Relaxed structures: Pm-3m KHgF3(110) on P63/mmc MoTe2(0001)

3 cells of KHgF3(110) on 8 of MoTe2(0001), with [1-10] along [1-100]; the film is strained by +4.8% and −3.7% in the plane and +0.7% along its normal. The learned potential PET-MAD placed the film on the substrate, for up to three pairs of terminations. DFT then relaxed up to 6 Å on each side of the interface, with the rest of the substrate held and the rest of the film rigid, and the same atoms of each slab alone.

The interface (63 F, 21 Hg, 21 K, 32 Mo and 64 Te atoms), relaxed in r2SCAN+rVV10:
201
Lattice="0 6.1415 0 -14.1833 0 0 0 0 61.44" pbc="T T F"
Te -12.415 1.024 6.709
Te -8.869 1.024 6.709
Te -5.324 1.024 6.709
Te -1.778 1.024 6.709
Te -10.642 4.094 6.709
Te -7.097 4.094 6.709
Te -3.551 4.094 6.709
Te -0.005 4.094 6.709
Mo -10.644 2.048 8.498
Mo -7.099 2.048 8.498
Mo -3.553 2.048 8.498
Mo -0.007 2.048 8.498
Mo -12.417 5.119 8.498
Mo -8.871 5.119 8.498
Mo -5.326 5.119 8.498
Mo -1.78 5.119 8.498
Te -12.416 1.024 10.292
Te -8.87 1.024 10.292
Te -5.325 1.024 10.292
Te -1.779 1.024 10.292
Te -10.643 4.094 10.292
Te -7.098 4.094 10.292
Te -3.552 4.094 10.292
Te -0.006 4.094 10.292
Te -10.637 2.047 13.77
Te -7.092 2.047 13.77
Te -3.546 2.047 13.77
Te 0 2.047 13.77
Te -12.41 5.118 13.77
Te -8.865 5.118 13.77
Te -5.319 5.118 13.77
Te -1.773 5.118 13.77
Mo -12.41 1.024 15.565
Mo -8.865 1.024 15.565
Mo -5.319 1.024 15.565
Mo -1.773 1.024 15.565
Mo -10.637 4.094 15.565
Mo -7.092 4.094 15.565
Mo -3.546 4.094 15.565
Mo 0 4.094 15.565
Te -10.637 2.047 17.361
Te -7.092 2.047 17.361
Te -3.546 2.047 17.361
Te 0 2.047 17.361
Te -12.41 5.118 17.361
Te -8.865 5.118 17.361
Te -5.319 5.118 17.361
Te -1.773 5.118 17.361
Te -12.41 1.024 20.89
Te -8.865 1.024 20.89
Te -5.319 1.024 20.89
Te -1.773 1.024 20.89
Te -10.637 4.094 20.89
Te -7.092 4.094 20.89
Te -3.546 4.094 20.89
Te 0 4.094 20.89
Mo -10.637 2.047 22.685
Mo -7.092 2.047 22.685
Mo -3.546 2.047 22.685
Mo 0 2.047 22.685
Mo -12.41 5.118 22.685
Mo -8.865 5.118 22.685
Mo -5.319 5.118 22.685
Mo -1.773 5.118 22.685
Te -12.41 1.024 24.48
Te -8.865 1.024 24.48
Te -5.319 1.024 24.48
Te -1.773 1.024 24.48
Te -10.637 4.094 24.48
Te -7.092 4.094 24.48
Te -3.546 4.094 24.48
Te 0 4.094 24.48
Te -14.173 2.083 27.965
Te -10.616 2.076 27.973
Te -7.074 2.058 27.993
Te -3.538 2.063 27.986
Te -12.394 5.145 27.978
Te -8.844 5.126 27.987
Te -5.305 5.117 27.994
Te -1.763 5.135 27.982
Mo -8.856 1.033 29.773
Mo -5.302 1.019 29.781
Mo -1.752 1.048 29.764
Mo -12.399 1.066 29.754
Mo -14.167 4.124 29.774
Mo -10.625 4.12 29.779
Mo -7.079 4.101 29.798
Mo -3.526 4.107 29.792
Te -7.081 2.031 31.566
Te -3.525 2.04 31.564
Te -14.168 2.075 31.562
Te -10.628 2.064 31.56
Te -8.855 5.14 31.571
Te -5.301 5.122 31.575
Te -12.397 5.18 31.554
Te -1.751 5.158 31.563
F -12.279 3.466 33.925
F -2.755 3.718 34.066
F -7.382 3.819 34.09
Hg -12.168 1.551 34.744
Hg -7.454 1.807 34.827
F -9.742 1.222 34.857
F -0.39 1.173 34.928
Hg -2.688 1.77 34.877
K -9.738 4.649 35.129
K -0.379 4.623 35.094
K -5.079 4.65 35.154
F -5.092 1.998 35.492
F -12.134 5.768 35.675
F -2.899 6.013 35.87
F -7.242 6.074 35.933
F -8.189 3.002 36.728
F -1.921 3.03 36.722
F -12.141 2.738 36.785
Hg -12.163 4.795 37.758
Hg -7.485 4.813 37.791
Hg -2.648 4.818 37.798
F -5.064 4.707 37.924
F -9.876 5.151 37.929
F -0.258 5.159 37.937
K -9.975 1.723 38.139
K -0.156 1.727 38.141
K -5.133 1.836 38.162
F -12.158 0.201 39.426
F -7.43 0.201 39.426
F -2.702 0.201 39.426
F -12.158 3.271 39.426
F -7.43 3.271 39.426
F -2.702 3.271 39.426
Hg -12.158 1.736 41.032
F -9.794 1.736 41.032
Hg -7.43 1.736 41.032
F -5.066 1.736 41.032
Hg -2.702 1.736 41.032
F -0.338 1.736 41.032
K -9.794 4.807 41.032
K -5.066 4.807 41.032
K -0.338 4.807 41.032
F -12.158 0.201 42.638
F -7.43 0.201 42.638
F -2.702 0.201 42.638
F -12.158 3.271 42.638
F -7.43 3.271 42.638
F -2.702 3.271 42.638
K -9.794 1.736 44.244
K -5.066 1.736 44.244
K -0.338 1.736 44.244
Hg -12.158 4.807 44.244
F -9.794 4.807 44.244
Hg -7.43 4.807 44.244
F -5.066 4.807 44.244
Hg -2.702 4.807 44.244
F -0.338 4.807 44.244
F -12.158 0.201 45.85
F -7.43 0.201 45.85
F -2.702 0.201 45.85
F -12.158 3.271 45.85
F -7.43 3.271 45.85
F -2.702 3.271 45.85
Hg -12.158 1.736 47.456
F -9.794 1.736 47.456
Hg -7.43 1.736 47.456
F -5.066 1.736 47.456
Hg -2.702 1.736 47.456
F -0.338 1.736 47.456
K -9.794 4.807 47.456
K -5.066 4.807 47.456
K -0.338 4.807 47.456
F -12.158 0.201 49.063
F -7.43 0.201 49.063
F -2.702 0.201 49.063
F -12.158 3.271 49.063
F -7.43 3.271 49.063
F -2.702 3.271 49.063
K -9.815 1.807 50.371
K -5.087 1.807 50.371
K -0.359 1.807 50.371
F -9.803 4.943 50.544
F -5.075 4.943 50.544
F -0.347 4.943 50.544
Hg -12.168 4.846 50.718
Hg -7.44 4.846 50.718
Hg -2.712 4.846 50.718
F -12.184 2.865 51.719
F -7.457 2.865 51.719
F -2.729 2.865 51.719
F -12.169 5.574 52.943
F -7.441 5.574 52.943
F -2.713 5.574 52.943
F -9.815 1.436 53.028
F -5.087 1.436 53.028
F -0.359 1.436 53.028
K -9.809 4.112 53.425
K -5.082 4.112 53.425
K -0.354 4.112 53.425
Hg -12.178 1.415 53.632
Hg -7.45 1.415 53.632
Hg -2.722 1.415 53.632
F -12.179 3.193 54.657
F -7.451 3.193 54.657
F -2.723 3.193 54.657

The strained slab of Pm-3m KHgF3(110) alone (63 F, 21 Hg and 21 K atoms), relaxed in r2SCAN+rVV10:
105
Lattice="0 6.1415 0 -14.1833 0 0 0 0 34.56" pbc="T T F"
F -12.275 3.252 6.892
F -7.374 3.318 6.899
F -2.724 3.334 6.946
Hg -12.194 1.46 7.881
Hg -7.421 1.559 7.947
Hg -2.667 1.577 8.005
K -5.075 4.333 7.998
K -9.785 4.214 8.088
K -0.341 4.424 8.082
F -9.81 1.46 8.335
F -0.347 1.049 8.354
F -12.061 5.626 8.62
F -7.35 5.726 8.643
F -5.053 1.778 8.659
F -2.88 5.739 8.693
F -2.035 3.06 9.744
F -12.214 2.848 9.809
F -7.828 2.99 9.786
Hg -12.164 4.865 10.807
Hg -7.454 4.894 10.826
Hg -2.648 4.882 10.83
F -5.062 4.79 10.93
F -9.827 5.072 10.949
K -9.918 1.814 11.093
K -0.195 1.771 11.145
F -0.276 5.136 11.056
K -5.159 1.957 11.263
F -12.147 0.243 12.46
F -7.419 0.243 12.46
F -2.692 0.243 12.46
F -12.147 3.313 12.46
F -7.419 3.313 12.46
F -2.692 3.313 12.46
Hg -12.147 1.778 14.066
F -9.783 1.778 14.066
Hg -7.419 1.778 14.066
F -5.056 1.778 14.066
Hg -2.692 1.778 14.066
F -0.328 1.778 14.066
K -9.783 4.849 14.066
K -5.056 4.849 14.066
K -0.328 4.849 14.066
F -12.147 0.243 15.672
F -7.419 0.243 15.672
F -2.692 0.243 15.672
F -12.147 3.313 15.672
F -7.419 3.313 15.672
F -2.692 3.313 15.672
K -9.783 1.778 17.279
K -5.056 1.778 17.279
K -0.328 1.778 17.279
Hg -12.147 4.849 17.279
F -9.783 4.849 17.279
Hg -7.419 4.849 17.279
F -5.056 4.849 17.279
Hg -2.692 4.849 17.279
F -0.328 4.849 17.279
F -12.147 0.243 18.885
F -7.419 0.243 18.885
F -2.692 0.243 18.885
F -12.147 3.313 18.885
F -7.419 3.313 18.885
F -2.692 3.313 18.885
Hg -12.147 1.778 20.491
F -9.783 1.778 20.491
Hg -7.419 1.778 20.491
F -5.056 1.778 20.491
Hg -2.692 1.778 20.491
F -0.328 1.778 20.491
K -9.783 4.849 20.491
K -5.056 4.849 20.491
K -0.328 4.849 20.491
F -12.147 0.243 22.097
F -7.419 0.243 22.097
F -2.692 0.243 22.097
F -12.147 3.313 22.097
F -7.419 3.313 22.097
F -2.692 3.313 22.097
K -9.804 1.849 23.405
K -5.076 1.849 23.405
K -0.348 1.849 23.405
F -9.792 4.985 23.578
F -5.064 4.985 23.578
F -0.337 4.985 23.578
Hg -12.157 4.888 23.752
Hg -7.429 4.888 23.752
Hg -2.702 4.888 23.752
F -12.174 2.907 24.754
F -7.446 2.907 24.754
F -2.718 2.907 24.754
F -12.158 5.615 25.978
F -7.431 5.615 25.978
F -2.703 5.615 25.978
F -9.804 1.478 26.063
F -5.076 1.478 26.063
F -0.349 1.478 26.063
K -9.799 4.154 26.46
K -5.071 4.154 26.46
K -0.343 4.154 26.46
Hg -12.167 1.457 26.666
Hg -7.439 1.457 26.666
Hg -2.712 1.457 26.666
F -12.168 3.235 27.692
F -7.44 3.235 27.692
F -2.713 3.235 27.692
